Relaxed structures from a DFT study of these cases:
- the reaction C5H7O2* + H2 → Hacac + H* at a full inhibitor layer of acetylacetone (enol) (bound by Hacac + OH* → C5H7O2* + H2O; 3.3 per nm²) on amorphous HfO2 with 6.7 OH per nm²
- H2 adsorbed on a full inhibitor layer of acetylacetone (enol) (bound by Hacac + OH* → C5H7O2* + H2O; 3.3 per nm²) on amorphous HfO2 with 6.7 OH per nm²

They can include metastable forms and reference structures, such as a clean host or a free molecule. Learned potentials proposed many of the starting structures, and made any amorphous part.

A slab (C20H40Hf28O67), relaxed in r2SCAN+rVV10 with the first 49 atoms held:
155
Lattice="11.0452 0 0 -0.3012 10.8186 0 0 0 32.5" pbc="T T F"
H 3.936 6.808 6
O 4.147 7.473 6.655
H 0.503 1.544 7.021
H 2.618 3.776 7.005
O 1.034 0.885 7.479
O 1.971 3.436 7.627
H 6.892 8.544 7.691
O 1.544 9.102 7.869
O 9.528 8.735 8.066
Hf 3.057 7.979 8.209
H 4.377 10.627 8.22
O 2.018 6.307 8.3
O 4.565 9.685 8.312
O 6.901 8.257 8.61
Hf -0.088 9.996 8.559
O 10.165 4.413 8.75
Hf 2.333 1.742 8.914
O 4.261 1.958 8.916
Hf 1.026 4.792 8.981
H 6.879 6.044 8.958
O 9.872 0.572 9.287
O 6.962 5.309 9.578
O 7.571 2.533 9.751
Hf 8.725 8.243 9.782
O 1.72 0.124 9.932
Hf 5.617 9.168 10.042
O 1.548 3.061 10.13
Hf 8.717 4.309 10.109
O 3.958 7.954 10.117
Hf 5.618 2.347 10.356
O 9.403 6.454 10.389
O 10.53 9.066 10.431
O 5.564 0.263 10.567
Hf 8.797 1.012 10.78
O 7.66 9.826 10.836
O 0.983 5.385 10.872
O 5.046 4.194 10.951
O 6.887 7.56 10.973
O 9.74 2.813 11.216
Hf 6.206 5.764 11.69
O 1.466 8.172 11.661
Hf 0.733 10.249 11.7
Hf -0.152 6.857 11.828
Hf 0.517 3.438 11.92
O 7.726 4.499 11.956
O 4.279 2.079 12.061
O 6.846 1.814 12.203
Hf 3.387 7.977 12.179
O 5.192 9.052 12.168
O 9.984 0.181 12.238
O 1.017 1.5 12.36
O 4.183 6.152 12.369
O 10.278 5.048 12.574
O 2.795 10.193 12.606
Hf 5.177 0.313 12.69
Hf 4.037 3.957 12.792
O 9.396 8.115 12.78
Hf 7.347 8.693 12.789
O 2.043 4.133 13.152
O 6.781 6.866 13.499
Hf 7.409 3.175 13.604
O 5.778 4.325 13.61
O 6.667 10.448 13.595
O 0.437 9.906 13.705
O 0.405 6.866 13.889
Hf 10.731 1.069 13.964
O -0.07 3.152 14.158
O 8.818 1.753 14.306
O 3.013 8.118 14.272
Hf 10.249 5.133 14.549
O 4.38 0.209 14.643
O 3.779 2.809 14.568
O 8.287 4.754 14.715
Hf 10.112 8.596 14.7
Hf 2.219 10.126 14.701
O 7.935 8.695 14.884
Hf 1.86 3.331 15.034
O 1.503 1.23 15.076
O 6.506 1.86 15.156
Hf 7.903 0.187 15.294
O 3.223 5.308 15.298
H 4.966 6.698 15.256
O 9.619 10.502 15.325
Hf 7.506 6.64 15.441
Hf 1.846 6.86 15.366
O 9.568 6.811 15.578
O 0.781 4.993 15.817
O 0.956 8.66 15.838
Hf 4.708 1.76 15.969
O 5.466 6.497 16.065
O 6.074 10.305 16.623
H 6.373 3.983 16.706
O 5.437 3.698 16.752
O 3.138 0.185 16.852
O 2.976 3.135 16.894
Hf 4.063 5.132 17.07
O 7.537 5.161 17.074
H 0.474 0.182 17.296
O 2.768 6.875 17.282
O 8.566 0.858 17.361
H 10.841 2.492 17.363
H 0.023 3.201 17.445
O 7.891 7.779 17.367
H 4.046 9.252 17.622
H 2.563 2.936 17.744
H 0.86 9.499 17.787
H 5.264 8.032 17.918
C 6.014 9.973 17.859
C 2.485 0.324 17.955
H 2.621 7.48 18.009
O 5.077 1.569 18.138
C 0.827 10.556 18.056
H 8.495 2.995 18.209
C 8.134 5.064 18.189
C 4.927 9.027 18.217
C 8.682 7.424 18.289
H 9.585 9.351 18.339
C 8.262 0.474 18.53
C 8.846 6.115 18.747
O 5.25 5.874 18.782
C 6.897 10.436 18.825
C 8.044 3.743 18.862
O 2.893 4.627 18.875
H 6.993 3.459 18.966
C 9.466 8.492 18.993
H 0.405 10.701 19.048
C 3.008 0.981 19.073
C 4.309 1.503 19.134
H 9.912 1.599 19.334
H 10.444 8.11 19.292
H 4.695 9.036 19.283
H 9.446 5.943 19.632
C 9.118 0.945 19.683
H 8.538 3.742 19.832
H 8.936 8.81 19.894
H 6.741 10.138 19.854
H 2.403 0.998 19.969
C 2.77 5.172 20.017
C 4.976 6.233 19.964
H 0.659 5.139 20.14
H 6.569 7.637 20.101
H 9.559 0.086 20.19
H 4.976 3.112 20.34
H 8.509 1.473 20.418
C 4.849 2.029 20.432
H 5.838 1.599 20.602
C 3.736 6.002 20.586
C 6.076 6.901 20.736
C 1.509 4.837 20.757
H 1.441 3.753 20.873
H 6.832 6.151 20.984
H 4.197 1.817 21.279
H 3.575 6.382 21.585
H 1.45 5.316 21.733
H 5.716 7.362 21.654

A slab (C20H40Hf28O67), relaxed in r2SCAN+rVV10 with the first 49 atoms held:
155
Lattice="11.0452 0 0 -0.3012 10.8186 0 0 0 32.5" pbc="T T F"
H 3.936 6.808 6
O 4.147 7.473 6.655
H 0.503 1.544 7.021
H 2.618 3.776 7.005
O 1.034 0.885 7.479
O 1.971 3.436 7.627
H 6.892 8.544 7.691
O 1.544 9.102 7.869
O 9.528 8.735 8.066
Hf 3.057 7.979 8.209
H 4.377 10.627 8.22
O 2.018 6.307 8.3
O 4.565 9.685 8.312
O 6.901 8.257 8.61
Hf -0.088 9.996 8.559
O 10.165 4.413 8.75
Hf 2.333 1.742 8.914
O 4.261 1.958 8.916
Hf 1.026 4.792 8.981
H 6.879 6.044 8.958
O 9.872 0.572 9.287
O 6.962 5.309 9.578
O 7.571 2.533 9.751
Hf 8.725 8.243 9.782
O 1.72 0.124 9.932
Hf 5.617 9.168 10.042
O 1.548 3.061 10.13
Hf 8.717 4.309 10.109
O 3.958 7.954 10.117
Hf 5.618 2.347 10.356
O 9.403 6.454 10.389
O 10.53 9.066 10.431
O 5.564 0.263 10.567
Hf 8.797 1.012 10.78
O 7.66 9.826 10.836
O 0.983 5.385 10.872
O 5.046 4.194 10.951
O 6.887 7.56 10.973
O 9.74 2.813 11.216
Hf 6.206 5.764 11.69
O 1.466 8.172 11.661
Hf 0.733 10.249 11.7
Hf -0.152 6.857 11.828
Hf 0.517 3.438 11.92
O 7.726 4.499 11.956
O 4.279 2.079 12.061
O 6.846 1.814 12.203
Hf 3.387 7.977 12.179
O 5.192 9.052 12.168
O 9.987 0.18 12.237
O 1.019 1.5 12.36
O 4.183 6.153 12.37
O 10.279 5.048 12.574
O 2.797 10.192 12.606
Hf 5.176 0.313 12.69
Hf 4.037 3.957 12.791
O 9.398 8.115 12.778
Hf 7.346 8.694 12.787
O 2.044 4.135 13.15
O 6.78 6.867 13.496
Hf 7.409 3.175 13.604
O 5.778 4.327 13.609
O 6.665 10.448 13.594
O 0.44 9.907 13.707
O 0.407 6.863 13.892
Hf 10.731 1.07 13.964
O -0.07 3.152 14.156
O 8.818 1.752 14.302
O 3.007 8.119 14.275
Hf 10.248 5.132 14.549
O 4.38 0.213 14.642
O 3.781 2.815 14.572
O 8.286 4.754 14.712
Hf 10.112 8.597 14.697
Hf 2.222 10.127 14.703
O 7.936 8.696 14.88
Hf 1.861 3.337 15.033
O 1.5 1.237 15.08
O 6.507 1.861 15.155
H 4.967 6.679 15.239
Hf 7.903 0.186 15.292
O 3.222 5.312 15.302
O 9.618 10.5 15.322
Hf 7.504 6.642 15.436
Hf 1.844 6.859 15.372
O 9.566 6.812 15.573
O 0.775 4.982 15.823
O 0.955 8.661 15.844
Hf 4.711 1.764 15.97
O 5.464 6.496 16.055
O 6.074 10.302 16.621
H 6.377 3.984 16.721
O 5.44 3.702 16.757
O 3.143 0.197 16.85
O 2.971 3.148 16.9
Hf 4.07 5.14 17.076
O 7.547 5.167 17.07
H 0.468 0.349 17.319
O 2.755 6.864 17.294
O 8.565 0.859 17.351
O 7.885 7.786 17.358
H 4.038 9.265 17.654
H 0.791 9.6 17.678
H 2.57 2.959 17.758
H 5.256 8.034 17.903
C 6.017 9.971 17.859
C 2.488 0.35 17.951
H 2.574 7.452 18.027
C 0.808 10.633 18.032
O 5.09 1.569 18.135
H 8.702 3.024 18.111
C 8.218 5.068 18.142
C 4.932 9.026 18.224
C 8.715 7.44 18.25
H 9.587 9.38 18.297
C 8.267 0.474 18.521
C 8.933 6.128 18.678
C 8.222 3.733 18.789
O 5.288 5.897 18.756
C 6.905 10.435 18.82
H 7.194 3.379 18.914
O 2.951 4.616 18.911
C 9.489 8.516 18.949
H 0.403 10.722 19.037
C 3.025 0.981 19.077
C 4.332 1.491 19.137
H 10.475 8.149 19.235
H 9.956 1.548 19.311
H 4.723 9.018 19.294
H 9.589 5.956 19.521
C 9.128 0.943 19.67
H 8.741 3.745 19.746
H 6.755 10.133 19.85
H 1.891 8.726 19.875
H 8.963 8.822 19.856
H 2.423 0.997 19.975
C 5.081 6.186 19.97
C 2.903 5.073 20.095
H 6.618 7.653 20.07
H 9.52 0.084 20.216
H 2.219 8.119 20.159
H 5.066 3.066 20.349
H 8.534 1.526 20.376
C 4.891 1.99 20.437
H 0.802 4.994 20.353
H 5.861 1.517 20.603
C 3.898 5.871 20.66
C 6.2 6.867 20.7
C 1.697 4.673 20.893
H 7.004 6.144 20.861
H 1.654 3.582 20.95
H 4.233 1.8 21.284
H 3.796 6.183 21.69
H 5.883 7.271 21.661
H 1.694 5.092 21.897

A slab (C20H38Hf28O67), relaxed in r2SCAN+rVV10 with the first 49 atoms held:
153
Lattice="11.0452 0 0 -0.3012 10.8186 0 0 0 32.5" pbc="T T F"
H 3.936 6.808 6
O 4.147 7.473 6.655
H 0.503 1.544 7.021
H 2.618 3.776 7.005
O 1.034 0.885 7.479
O 1.971 3.436 7.627
H 6.892 8.544 7.691
O 1.544 9.102 7.869
O 9.528 8.735 8.066
Hf 3.057 7.979 8.209
H 4.377 10.627 8.22
O 2.018 6.307 8.3
O 4.565 9.685 8.312
O 6.901 8.257 8.61
Hf -0.088 9.996 8.559
O 10.165 4.413 8.75
Hf 2.333 1.742 8.914
O 4.261 1.958 8.916
Hf 1.026 4.792 8.981
H 6.879 6.044 8.958
O 9.872 0.572 9.287
O 6.962 5.309 9.578
O 7.571 2.533 9.751
Hf 8.725 8.243 9.782
O 1.72 0.124 9.932
Hf 5.617 9.168 10.042
O 1.548 3.061 10.13
Hf 8.717 4.309 10.109
O 3.958 7.954 10.117
Hf 5.618 2.347 10.356
O 9.403 6.454 10.389
O 10.53 9.066 10.431
O 5.564 0.263 10.567
Hf 8.797 1.012 10.78
O 7.66 9.826 10.836
O 0.983 5.385 10.872
O 5.046 4.194 10.951
O 6.887 7.56 10.973
O 9.74 2.813 11.216
Hf 6.206 5.764 11.69
O 1.466 8.172 11.661
Hf 0.733 10.249 11.7
Hf -0.152 6.857 11.828
Hf 0.517 3.438 11.92
O 7.726 4.499 11.956
O 4.279 2.079 12.061
O 6.846 1.814 12.203
Hf 3.387 7.977 12.179
O 5.192 9.052 12.168
O 9.988 0.181 12.237
O 1.02 1.5 12.362
O 4.183 6.152 12.369
O 10.279 5.048 12.576
O 2.796 10.192 12.606
Hf 5.177 0.313 12.69
Hf 4.037 3.957 12.79
O 9.398 8.115 12.779
Hf 7.346 8.693 12.788
O 2.043 4.136 13.15
O 6.781 6.867 13.498
Hf 7.41 3.176 13.603
O 5.778 4.327 13.609
O 6.666 10.448 13.593
O 0.439 9.907 13.706
O 0.406 6.864 13.892
Hf 10.732 1.07 13.964
O -0.07 3.152 14.157
O 8.818 1.753 14.3
O 3.009 8.118 14.275
O 4.38 0.211 14.643
O 3.781 2.813 14.569
Hf 10.248 5.131 14.551
O 8.286 4.755 14.714
Hf 10.112 8.596 14.699
Hf 2.22 10.128 14.704
O 7.935 8.695 14.881
Hf 1.862 3.336 15.033
O 1.501 1.235 15.081
O 6.507 1.862 15.152
H 4.966 6.694 15.248
Hf 7.904 0.189 15.29
O 3.22 5.311 15.301
O 9.617 10.5 15.322
Hf 7.505 6.643 15.439
Hf 1.844 6.86 15.37
O 9.568 6.812 15.578
O 0.777 4.982 15.824
O 0.955 8.661 15.842
Hf 4.711 1.763 15.969
O 5.465 6.5 16.06
O 6.077 10.309 16.621
H 6.376 3.987 16.709
O 5.44 3.704 16.751
O 3.144 0.194 16.854
O 2.975 3.141 16.897
Hf 4.068 5.137 17.072
O 7.54 5.169 17.075
H 0.472 0.29 17.337
O 8.566 0.869 17.348
O 2.766 6.874 17.286
O 7.889 7.791 17.361
H 4.046 9.272 17.64
H 0.827 9.559 17.715
H 2.57 2.952 17.753
H 5.261 8.043 17.912
C 6.02 9.98 17.859
C 2.494 0.34 17.958
H 2.617 7.481 18.011
O 5.091 1.574 18.134
C 0.826 10.598 18.054
H 8.627 3.029 18.171
C 8.159 5.075 18.178
C 4.933 9.037 18.223
C 8.687 7.441 18.279
H 9.595 9.367 18.316
C 8.271 0.482 18.517
C 8.858 6.133 18.737
C 8.126 3.742 18.83
O 5.265 5.888 18.773
C 6.909 10.444 18.82
H 7.092 3.397 18.916
O 2.919 4.628 18.888
C 9.478 8.509 18.973
C 3.027 0.986 19.078
C 4.329 1.506 19.134
H 0.426 10.692 19.06
H 9.95 1.577 19.302
H 10.458 8.126 19.264
H 4.713 9.039 19.291
H 9.474 5.962 19.61
C 9.138 0.95 19.663
H 8.608 3.752 19.806
H 6.76 10.144 19.849
H 8.956 8.831 19.878
H 2.425 1.005 19.976
C 2.804 5.17 20.031
C 5.001 6.245 19.958
H 6.593 7.653 20.079
H 9.555 0.089 20.187
H 0.694 5.103 20.176
H 5.018 3.112 20.333
H 8.542 1.508 20.387
C 4.879 2.03 20.429
H 5.864 1.59 20.596
C 3.77 6.007 20.592
C 6.104 6.919 20.72
C 1.556 4.824 20.787
H 1.51 3.74 20.918
H 6.863 6.173 20.969
H 4.228 1.828 21.279
H 3.616 6.385 21.593
H 5.747 7.385 21.638
H 1.498 5.312 21.758

A slab (C15H32Hf28O65), relaxed in r2SCAN+rVV10 with the first 49 atoms held:
140
Lattice="11.0452 0 0 -0.3012 10.8186 0 0 0 32.5" pbc="T T F"
H 3.936 6.808 6
O 4.147 7.473 6.655
H 0.503 1.544 7.021
H 2.618 3.776 7.005
O 1.034 0.885 7.479
O 1.971 3.436 7.627
H 6.892 8.544 7.691
O 1.544 9.102 7.869
O 9.528 8.735 8.066
Hf 3.057 7.979 8.209
H 4.377 10.627 8.22
O 2.018 6.307 8.3
O 4.565 9.685 8.312
O 6.901 8.257 8.61
Hf -0.088 9.996 8.559
O 10.165 4.413 8.75
Hf 2.333 1.742 8.914
O 4.261 1.958 8.916
Hf 1.026 4.792 8.981
H 6.879 6.044 8.958
O 9.872 0.572 9.287
O 6.962 5.309 9.578
O 7.571 2.533 9.751
Hf 8.725 8.243 9.782
O 1.72 0.124 9.932
Hf 5.617 9.168 10.042
O 1.548 3.061 10.13
Hf 8.717 4.309 10.109
O 3.958 7.954 10.117
Hf 5.618 2.347 10.356
O 9.403 6.454 10.389
O 10.53 9.066 10.431
O 5.564 0.263 10.567
Hf 8.797 1.012 10.78
O 7.66 9.826 10.836
O 0.983 5.385 10.872
O 5.046 4.194 10.951
O 6.887 7.56 10.973
O 9.74 2.813 11.216
Hf 6.206 5.764 11.69
O 1.466 8.172 11.661
Hf 0.733 10.249 11.7
Hf -0.152 6.857 11.828
Hf 0.517 3.438 11.92
O 7.726 4.499 11.956
O 4.279 2.079 12.061
O 6.846 1.814 12.203
Hf 3.387 7.977 12.179
O 5.192 9.052 12.168
O 9.997 0.187 12.235
O 1.022 1.507 12.368
O 4.179 6.147 12.363
O 10.285 5.048 12.591
O 2.781 10.182 12.594
Hf 5.197 0.313 12.66
Hf 4.026 3.962 12.767
O 9.399 8.113 12.793
Hf 7.348 8.678 12.804
O 2.037 4.14 13.157
O 6.782 6.852 13.51
Hf 7.397 3.19 13.602
O 5.76 4.344 13.595
O 6.674 10.448 13.584
O 0.436 9.904 13.718
O 0.403 6.868 13.913
Hf 10.742 1.061 13.972
O -0.067 3.146 14.183
O 8.815 1.761 14.264
O 3.012 8.094 14.27
O 3.78 2.811 14.549
O 4.404 0.177 14.568
Hf 10.246 5.138 14.572
Hf 10.108 8.599 14.718
Hf 2.224 10.137 14.724
O 8.279 4.753 14.753
O 7.915 8.68 14.889
Hf 1.85 3.347 15.046
O 1.538 1.214 15.081
O 6.466 1.909 15.071
H 5.011 6.347 15.174
Hf 7.878 0.256 15.261
O 9.58 10.504 15.308
O 3.194 5.23 15.353
Hf 1.859 6.875 15.389
Hf 7.505 6.623 15.471
O 9.565 6.813 15.609
O 0.767 4.983 15.844
Hf 4.64 1.705 15.881
O 0.979 8.673 15.871
O 5.479 6.276 16.024
H 3.383 0.271 16.68
O 5.99 10.672 16.726
O 2.959 3.036 16.909
H 6.322 3.725 16.965
O 5.398 3.428 17.078
Hf 4.065 5.045 17.115
O 8.608 1.121 17.194
O 7.522 5.129 17.194
O 2.839 6.847 17.273
O 7.79 7.814 17.347
H 2.522 2.802 17.733
H 2.734 7.476 17.989
H 5.106 8.512 18.043
H 9.743 9.325 17.993
C 6.024 10.391 17.99
H 3.977 9.866 18.074
C 8.631 7.522 18.257
C 8.423 0.794 18.395
C 8.024 5.168 18.355
C 4.929 9.505 18.474
H 7.706 3.08 18.687
C 7.313 0.044 18.843
O 5.178 5.972 18.765
C 8.765 6.254 18.824
C 9.485 8.633 18.799
O 2.865 4.613 18.881
H 9.881 2.179 19.112
H 10.398 8.24 19.247
H 10.327 0.49 19.256
C 7.747 4.004 19.257
C 9.498 1.193 19.369
H 8.934 9.194 19.558
H 4.896 9.438 19.559
H 6.753 4.153 19.689
H 9.347 6.149 19.73
H 0.546 5.249 19.932
C 2.658 5.284 19.943
C 4.841 6.396 19.909
H 6.945 10.608 19.892
H 8.472 3.929 20.067
H 6.525 7.698 20.055
H 9.159 1.172 20.404
C 3.569 6.197 20.474
C 1.353 5.013 20.63
C 5.905 7.089 20.71
H 1.277 3.946 20.854
H 6.557 6.326 21.146
H 3.344 6.662 21.424
H 1.232 5.588 21.546
H 5.486 7.686 21.519
